Relaxed structures: Fm-3m TiN(100) on F-43m VFeSb(110)

8 cells of TiN(100) on 3 of VFeSb(110), with [011] along [001]; the film is strained by +1.7% and −4.1% in the plane and +0.6% along its normal. The learned potential PET-MAD placed the film on the substrate, for up to three pairs of terminations. DFT then relaxed up to 6 Å on each side of the interface, with the rest of the substrate held and the rest of the film rigid, and the same atoms of each slab alone.

The interface (33 Fe, 48 N, 33 Sb, 48 Ti and 33 V atoms), relaxed in r2SCAN+rVV10:
195
Lattice="0 5.7383 0 -12.1727 0 0 0 0 48" pbc="T T F"
Sb -8.116 2.68 7.216
Sb -4.058 2.68 7.216
Sb -0.001 2.68 7.216
Fe -10.144 4.205 7.642
Fe -6.086 4.205 7.642
Fe -2.029 4.205 7.642
V -8.117 5.588 7.64
V -4.059 5.588 7.64
V -0.002 5.588 7.64
V -10.144 2.849 9.341
V -6.086 2.849 9.341
V -2.029 2.849 9.341
Fe -8.117 1.352 9.42
Fe -4.059 1.352 9.42
Fe -0.002 1.352 9.42
Sb -10.146 5.712 9.552
Sb -6.088 5.712 9.552
Sb -2.03 5.712 9.552
Sb -8.117 2.826 11.441
Sb -4.059 2.826 11.441
Sb -0.002 2.826 11.441
V -8.114 5.696 11.537
V -4.057 5.696 11.537
V 0.001 5.696 11.537
Fe -10.146 4.268 11.554
Fe -6.089 4.268 11.554
Fe -2.031 4.268 11.554
Sb -10.144 0 13.517
Sb -6.086 0 13.517
Sb -2.029 0 13.517
Fe -8.115 1.435 13.517
Fe -4.058 1.435 13.517
Fe 0 1.435 13.517
V -10.144 2.869 13.517
V -6.086 2.869 13.517
V -2.029 2.869 13.517
V -8.115 0 15.546
V -4.058 0 15.546
V 0 0 15.546
Sb -8.115 2.869 15.546
Sb -4.058 2.869 15.546
Sb 0 2.869 15.546
Fe -10.144 4.304 15.546
Fe -6.086 4.304 15.546
Fe -2.029 4.304 15.546
Sb -10.144 0 17.574
Sb -6.086 0 17.574
Sb -2.029 0 17.574
Fe -8.115 1.435 17.574
Fe -4.058 1.435 17.574
Fe 0 1.435 17.574
V -10.144 2.869 17.574
V -6.086 2.869 17.574
V -2.029 2.869 17.574
V -8.115 0 19.603
V -4.058 0 19.603
V 0 0 19.603
Sb -8.115 2.869 19.603
Sb -4.058 2.869 19.603
Sb 0 2.869 19.603
Fe -10.144 4.304 19.603
Fe -6.086 4.304 19.603
Fe -2.029 4.304 19.603
Sb -10.144 0 21.632
Sb -6.086 0 21.632
Sb -2.029 0 21.632
Fe -8.115 1.435 21.632
Fe -4.058 1.435 21.632
Fe 0 1.435 21.632
V -10.144 2.869 21.632
V -6.086 2.869 21.632
V -2.029 2.869 21.632
Sb -12.167 2.91 23.614
Sb -8.121 2.91 23.614
V -8.111 0.029 23.664
V -0.004 0.029 23.663
Sb -4.058 2.842 23.658
Fe -10.144 4.32 23.655
Fe -6.063 4.298 23.708
Fe -2.052 4.297 23.707
V -4.058 5.712 23.707
Fe -8.091 1.444 25.577
Fe -0.024 1.444 25.577
V -10.144 2.85 25.647
V -6.1 2.862 25.632
V -2.015 2.862 25.632
Sb -10.144 0.029 25.664
Fe -4.057 1.398 25.716
Sb -6.123 5.721 25.771
Sb -1.991 5.721 25.77
Sb -4.058 2.944 27.599
Fe -10.144 4.189 27.569
Sb -8.031 2.706 27.655
Sb -0.083 2.705 27.655
V -4.055 0.043 27.811
Fe -6.162 4.543 27.968
Fe -1.952 4.541 27.966
V -12.016 5.519 27.951
V -8.272 5.519 27.951
N -5.547 5.471 29.842
N -2.57 5.472 29.836
Ti -10.144 4.076 29.924
N -11.687 5.514 30.02
N -8.602 5.514 30.021
Ti -7.064 1.183 30.148
Ti -1.052 1.184 30.149
Ti -4.058 4.036 30.142
Ti -10.144 1.239 30.236
Ti -4.058 1.262 30.164
Ti -7.112 3.997 30.2
Ti -1.005 3.997 30.199
N -11.633 2.637 30.301
N -8.656 2.636 30.301
N -5.599 2.586 30.27
N -2.516 2.587 30.27
N -10.144 1.175 32.239
N -7.101 1.164 32.229
N -1.015 1.164 32.229
N -4.058 4.05 32.243
N -4.058 1.16 32.266
Ti -11.663 2.626 32.312
Ti -8.626 2.626 32.312
Ti -5.576 2.604 32.29
Ti -2.54 2.604 32.29
N -10.144 4.066 32.25
N -7.091 4.056 32.261
N -1.024 4.056 32.261
Ti -11.661 5.476 32.256
Ti -8.627 5.476 32.256
Ti -5.566 5.476 32.283
Ti -2.55 5.476 32.285
Ti -10.144 1.175 34.344
Ti -7.101 1.171 34.367
Ti -4.058 1.174 34.378
Ti -1.015 1.171 34.367
N -11.661 2.615 34.436
N -8.627 2.615 34.437
N -5.581 2.612 34.424
N -2.534 2.612 34.424
Ti -7.109 4.047 34.363
Ti -1.007 4.047 34.363
Ti -10.144 4.054 34.398
Ti -4.058 4.05 34.366
N -11.664 5.481 34.396
N -8.625 5.481 34.396
N -5.58 5.48 34.395
N -2.535 5.48 34.396
N -10.143 1.177 36.507
N -7.099 1.177 36.507
N -4.056 1.177 36.507
N -1.013 1.177 36.507
Ti -11.666 2.613 36.536
Ti -8.623 2.613 36.536
Ti -5.58 2.613 36.536
Ti -2.537 2.613 36.536
N -10.143 4.046 36.507
N -7.099 4.046 36.507
N -4.056 4.046 36.507
N -1.013 4.046 36.507
Ti -11.666 5.482 36.536
Ti -8.623 5.482 36.536
Ti -5.58 5.482 36.536
Ti -2.537 5.482 36.536
Ti -10.145 1.177 38.624
Ti -7.102 1.177 38.624
Ti -4.058 1.177 38.624
Ti -1.015 1.177 38.624
N -11.664 2.611 38.644
N -8.621 2.611 38.644
N -5.578 2.611 38.644
N -2.534 2.611 38.644
Ti -10.145 4.046 38.624
Ti -7.102 4.046 38.624
Ti -4.058 4.046 38.624
Ti -1.015 4.046 38.624
N -11.664 5.481 38.644
N -8.621 5.481 38.644
N -5.578 5.481 38.644
N -2.534 5.481 38.644
Ti -11.664 2.611 40.636
Ti -8.62 2.611 40.636
Ti -5.577 2.611 40.636
Ti -2.534 2.611 40.636
Ti -11.664 5.48 40.636
Ti -8.62 5.48 40.636
Ti -5.577 5.48 40.636
Ti -2.534 5.48 40.636
N -10.141 1.178 40.829
N -7.098 1.178 40.829
N -4.054 1.178 40.829
N -1.011 1.178 40.829
N -10.141 4.047 40.829
N -7.098 4.047 40.829
N -4.054 4.047 40.829
N -1.011 4.047 40.829

The strained slab of Fm-3m TiN(100) alone (48 N and 48 Ti atoms), relaxed in r2SCAN+rVV10:
96
Lattice="0 5.7383 0 -12.1727 0 0 0 0 24" pbc="T T F"
N -11.666 2.581 6.646
N -8.622 2.581 6.646
N -5.579 2.581 6.646
N -2.536 2.581 6.646
N -11.666 5.45 6.646
N -8.622 5.45 6.646
N -5.579 5.45 6.646
N -2.536 5.45 6.646
Ti -10.144 1.147 6.828
Ti -7.101 1.147 6.828
Ti -4.058 1.147 6.828
Ti -1.014 1.147 6.828
Ti -10.144 4.016 6.828
Ti -7.101 4.016 6.828
Ti -4.058 4.016 6.828
Ti -1.014 4.016 6.828
N -10.144 1.147 8.807
N -7.101 1.147 8.807
N -4.058 1.147 8.807
N -1.014 1.147 8.807
Ti -11.665 2.581 8.849
Ti -8.622 2.581 8.849
Ti -5.579 2.581 8.849
Ti -2.536 2.581 8.849
N -10.144 4.016 8.807
N -7.101 4.016 8.807
N -4.057 4.016 8.807
N -1.014 4.016 8.807
Ti -11.666 5.45 8.849
Ti -8.622 5.45 8.848
Ti -5.579 5.45 8.849
Ti -2.536 5.45 8.849
Ti -10.144 1.147 10.902
Ti -7.1 1.147 10.902
Ti -4.057 1.147 10.902
Ti -1.014 1.147 10.901
Ti -10.144 4.016 10.901
Ti -7.1 4.016 10.901
Ti -4.057 4.016 10.901
Ti -1.014 4.016 10.901
N -11.665 2.581 10.968
N -8.622 2.581 10.968
N -5.579 2.581 10.968
N -2.535 2.581 10.968
N -11.665 5.45 10.968
N -8.622 5.45 10.968
N -5.579 5.45 10.968
N -2.536 5.45 10.968
N -10.143 1.146 13.049
N -7.099 1.146 13.049
N -4.056 1.146 13.049
N -1.013 1.146 13.049
N -10.143 4.016 13.049
N -7.099 4.016 13.049
N -4.056 4.016 13.049
N -1.013 4.016 13.049
Ti -11.666 2.582 13.078
Ti -8.623 2.582 13.078
Ti -5.58 2.582 13.078
Ti -2.537 2.582 13.078
Ti -11.666 5.451 13.078
Ti -8.623 5.451 13.078
Ti -5.58 5.451 13.078
Ti -2.537 5.451 13.078
Ti -10.145 1.146 15.166
Ti -7.102 1.146 15.166
Ti -4.058 1.146 15.166
Ti -1.015 1.146 15.166
N -11.664 2.581 15.186
N -8.621 2.581 15.186
N -5.578 2.581 15.186
N -2.534 2.581 15.186
Ti -10.145 4.015 15.166
Ti -7.102 4.015 15.166
Ti -4.058 4.015 15.166
Ti -1.015 4.015 15.166
N -11.664 5.45 15.186
N -8.621 5.45 15.186
N -5.578 5.45 15.186
N -2.534 5.45 15.186
Ti -11.664 2.58 17.177
Ti -8.62 2.58 17.177
Ti -5.577 2.58 17.177
Ti -2.534 2.58 17.177
Ti -11.664 5.45 17.177
Ti -8.62 5.45 17.177
Ti -5.577 5.45 17.177
Ti -2.534 5.45 17.177
N -10.141 1.147 17.371
N -7.098 1.147 17.371
N -4.054 1.147 17.371
N -1.011 1.147 17.371
N -10.141 4.017 17.371
N -7.098 4.017 17.371
N -4.054 4.017 17.371
N -1.011 4.017 17.371
